Relaxed surfaces of BaV4O6 (P4/mmm)

Miller indices refer to the conventional cell with roughly a = 4.0 Å, c = 8.0 Å. A slab's termination, or an adsorbate's site, needn't be the most stable one. Unless it was free, the lattice is the bulk crystal's, which may come from another functional.

A (211) slab (12 Ba, 72 O and 48 V atoms), relaxed in r2SCAN with the first 50 atoms held:
132
Lattice="8.7745 0 0 1.7549 16.1603 0 0 0 26.0732" pbc="T T F"
V 4.387 2.903 11.326
O 8.775 2.925 11.321
O 2.632 6.87 11.342
O 5.265 11.006 11.321
V 9.652 10.983 11.326
O 7.897 14.95 11.342
O 4.387 0.953 11.76
V 2.632 4.993 11.76
O 7.02 4.993 11.76
O 9.652 9.033 11.76
O 3.51 13.073 11.76
V 7.897 13.073 11.76
O 2.632 3.116 12.178
V 0.877 7.083 12.194
O 5.265 7.06 12.199
O 7.897 11.196 12.178
O 1.755 15.141 12.199
V 6.142 15.163 12.194
Ba 7.02 1.143 12.617
V 5.265 5.184 12.617
Ba 3.51 9.224 12.617
V 1.755 13.264 12.617
V 0.877 3.284 13.039
O 5.265 3.307 13.034
O 1.755 11.387 13.034
V 6.142 11.365 13.039
O 7.897 7.251 13.055
O 4.387 15.331 13.055
O 0.877 1.334 13.473
O 3.51 5.374 13.473
V 7.897 5.374 13.473
O 6.142 9.414 13.473
V 4.387 13.454 13.473
O 8.775 13.454 13.473
O 7.897 3.497 13.891
O 1.755 7.442 13.912
V 6.142 7.464 13.907
O 4.387 11.577 13.891
V 2.632 15.544 13.907
O 7.02 15.522 13.912
Ba 3.51 1.525 14.33
V 1.755 5.565 14.33
Ba 8.775 9.605 14.33
V 7.02 13.645 14.33
O 1.755 3.688 14.747
O 7.02 11.768 14.747
V 6.142 3.666 14.752
O 4.387 7.632 14.768
V 2.632 11.746 14.752
O 9.652 15.712 14.768
O 8.762 5.515 7.54
O 5.252 13.595 7.54
O 2.688 0.212 8.238
V 2.359 2.086 8.196
O 7.953 8.292 8.238
V 7.624 10.166 8.196
O 0.501 2.407 8.401
O 5.176 4.27 8.431
O 5.766 10.487 8.401
O 1.667 12.351 8.431
V 0.709 4.286 8.535
V 5.974 12.366 8.534
O 3.416 6.292 8.822
V 7.779 6.528 8.766
O 8.681 14.372 8.822
V 4.269 14.608 8.766
Ba 5.338 0.295 9.134
V 3.505 4.547 9.131
Ba 1.828 8.375 9.134
V 8.77 12.628 9.131
O 3.475 2.529 9.574
O 6.119 6.51 9.607
O 8.74 10.609 9.574
O 2.61 14.59 9.607
V 7.927 2.524 9.782
V 4.418 10.604 9.782
V 6.059 4.56 9.926
V 2.549 12.64 9.926
O 7.859 0.598 10.045
O 4.349 8.678 10.045
O 1.715 4.633 10.066
O 6.98 12.713 10.066
O 6.141 2.666 10.369
V 4.403 6.721 10.427
O 8.773 6.737 10.426
O 2.631 10.746 10.369
O 5.264 14.817 10.426
V 9.667 14.801 10.427
V 8.723 4.859 10.885
V 5.213 12.939 10.885
Ba 1.736 0.725 10.991
Ba 7.001 8.805 10.991
V 4.445 5.749 15.122
O 8.762 5.749 15.131
O 5.252 13.829 15.131
V 9.71 13.83 15.122
O 6.11 1.702 15.365
O 2.6 9.783 15.365
O 4.39 3.871 15.649
O 6.99 7.859 15.618
O 9.655 11.951 15.649
O 3.48 15.939 15.618
V 2.667 7.833 15.709
V 7.932 15.913 15.709
V 7.011 5.823 15.983
V 3.501 13.903 15.983
Ba 8.753 2.046 16.126
Ba 5.244 10.126 16.126
O 6.985 4.039 16.449
O 3.475 12.119 16.449
V 2.655 4.135 16.524
V 7.92 12.216 16.524
V 0.802 6.015 16.779
O 5.412 6.138 16.81
V 6.066 14.095 16.779
O 1.902 14.218 16.81
O 1.001 7.916 16.958
O 6.266 15.996 16.958
V 2.711 0.2 17.081
O 2.678 2.06 17.075
V 7.975 8.28 17.081
O 7.943 10.14 17.075
O 0.985 4.412 17.444
O 6.25 12.492 17.444
O 7.047 0.036 17.618
V 3.851 6.365 17.628
O 3.537 8.116 17.618
V 9.116 14.445 17.628
Ba 5.274 2.508 17.79
Ba 1.765 10.589 17.79
O 3.553 4.727 18.226
O 8.818 12.807 18.226

A (210) slab (12 Ba, 72 O and 48 V atoms), relaxed in r2SCAN with the first 44 atoms held:
132
Lattice="8.7745 0 0 0 15.7746 0 0 0 25.452" pbc="T T F"
O 7.897 0 11.41
O 3.51 2.021 11.41
V 7.897 1.998 11.41
V 3.51 3.944 11.41
O 3.51 5.867 11.41
V 7.897 5.889 11.41
O 7.897 7.887 11.41
O 3.51 9.908 11.41
V 7.897 9.885 11.41
V 3.51 11.831 11.41
O 3.51 13.754 11.41
V 7.897 13.776 11.41
Ba 1.755 0 12.287
O 6.142 2.021 12.287
O 1.755 3.944 12.287
V 6.142 3.944 12.287
O 6.142 5.867 12.287
Ba 1.755 7.887 12.287
O 6.142 9.908 12.287
O 1.755 11.831 12.287
V 6.142 11.831 12.287
O 6.142 13.754 12.287
O 4.387 0 13.165
O 0 2.021 13.165
V 4.387 1.998 13.165
V 0 3.944 13.165
O 0 5.867 13.165
V 4.387 5.889 13.165
O 4.387 7.887 13.165
O 0 9.908 13.165
V 4.387 9.885 13.165
V 0 11.831 13.165
O 0 13.754 13.165
V 4.387 13.776 13.165
Ba 7.02 0 14.042
O 2.632 2.021 14.042
V 2.632 3.944 14.042
O 7.02 3.944 14.042
O 2.632 5.867 14.042
Ba 7.02 7.887 14.042
O 2.632 9.908 14.042
V 2.632 11.831 14.042
O 7.02 11.831 14.042
O 2.632 13.754 14.042
O 6.545 0 7.417
O 6.545 7.887 7.417
O 1.799 2.245 7.767
O 1.799 5.642 7.767
O 1.799 10.133 7.768
O 1.799 13.529 7.768
V 1.419 3.944 7.985
V 1.419 11.831 7.985
V 6.003 1.676 8.054
V 6.003 6.211 8.054
V 6.003 9.564 8.054
V 6.003 14.098 8.054
Ba 0.261 0 8.571
O 4.322 2.085 8.608
O 4.322 5.803 8.608
Ba 0.261 7.887 8.571
O 4.322 9.972 8.608
O 4.322 13.69 8.608
V 4.428 3.944 8.898
O 8.649 3.944 8.87
V 4.428 11.831 8.898
O 8.649 11.831 8.87
O 2.628 0 9.643
V 2.606 1.971 9.62
O 7.017 1.963 9.589
V 6.973 3.944 9.597
V 2.606 5.916 9.62
O 7.017 5.924 9.589
O 2.628 7.887 9.643
V 2.606 9.858 9.62
O 7.017 9.85 9.589
V 6.973 11.831 9.597
V 2.606 13.803 9.62
O 7.017 13.812 9.589
O 0.842 2.005 10.494
O 0.842 5.883 10.494
O 0.842 9.892 10.494
O 0.842 13.77 10.494
V 0.903 3.944 10.557
O 5.267 3.944 10.572
V 0.903 11.831 10.557
O 5.267 11.831 10.572
Ba 5.213 0 10.66
Ba 5.213 7.887 10.66
V 0.946 2.081 14.941
V 0.946 5.807 14.941
V 0.946 9.968 14.941
V 0.946 13.694 14.941
O 0.927 0 15.005
O 5.25 1.978 14.963
V 5.304 3.944 14.975
O 5.25 5.909 14.963
O 0.927 7.887 15.005
O 5.25 9.865 14.963
V 5.304 11.831 14.975
O 5.25 13.797 14.963
Ba 3.478 0 15.846
O 3.544 3.944 15.815
V 8.015 3.944 15.805
Ba 3.478 7.887 15.846
O 3.544 11.831 15.815
V 8.015 11.831 15.805
O 7.948 1.987 15.851
O 7.948 5.9 15.851
O 7.948 9.875 15.851
O 7.948 13.787 15.851
V 6.201 1.928 16.558
O 1.777 2.022 16.65
V 1.633 3.944 16.574
O 1.777 5.866 16.65
V 6.201 5.96 16.558
V 6.201 9.815 16.558
O 1.777 9.909 16.65
V 1.633 11.831 16.574
O 1.777 13.753 16.65
V 6.201 13.847 16.558
O 6.313 0 16.755
O 6.313 7.887 16.755
O 0.05 3.944 17.44
V 4.592 3.944 17.415
O 0.05 11.831 17.44
V 4.592 11.831 17.415
Ba 0.195 0 17.459
Ba 0.195 7.887 17.459
O 5.19 2.374 18.012
O 5.19 5.513 18.012
O 5.19 10.261 18.012
O 5.19 13.401 18.012
